Relaxed crystal structures

CaPbS2 (I41/amd), relaxed in r2SCAN+rVV10:
{"group": "I4_1/amd", "origin": 1, "cell": {"a": 5.822, "c": 11.646}, "sites": [["Ca", "4a", 0, 0, 0], ["Pb", "4b", 0, 0, 0.5], ["S", "8e", 0, 0, 0.2425]]}

BaPbS2 (I41/amd), relaxed in r2SCAN+rVV10:
{"group": "I4_1/amd", "origin": 1, "cell": {"a": 6.177, "c": 12.329}, "sites": [["Ba", "4a", 0, 0, 0], ["Pb", "4b", 0, 0, 0.5], ["S", "8e", 0, 0, 0.2568]]}

Pb2HfS4 (Pbam), relaxed in r2SCAN+rVV10:
{"group": "Pbam", "cell": {"a": 7.374, "b": 12.077, "c": 3.846}, "sites": [["Hf", "2a", 0, 0, 0], ["Pb", "4h", 0.1096, 0.3278, 0.5], ["S", "4h", 0.2205, 0.0487, 0.5], ["S", "4g", 0.3826, 0.3028, 0]]}

CaPbS2 (Fd-3m), relaxed in r2SCAN+rVV10:
{"group": "Fd-3m", "origin": 2, "cell": {"a": 11.649}, "sites": [["Ca", "16c", 0, 0, 0], ["Pb", "16d", 0.5, 0.5, 0.5], ["S", "32e", 0.2445, 0.2445, 0.2445]]}

CaPbS2 (P4/mmm), relaxed in r2SCAN+rVV10:
{"group": "P4/mmm", "cell": {"a": 4.123, "c": 5.824}, "sites": [["Ca", "1a", 0, 0, 0], ["Pb", "1d", 0.5, 0.5, 0.5], ["S", "1b", 0, 0, 0.5], ["S", "1c", 0.5, 0.5, 0]]}
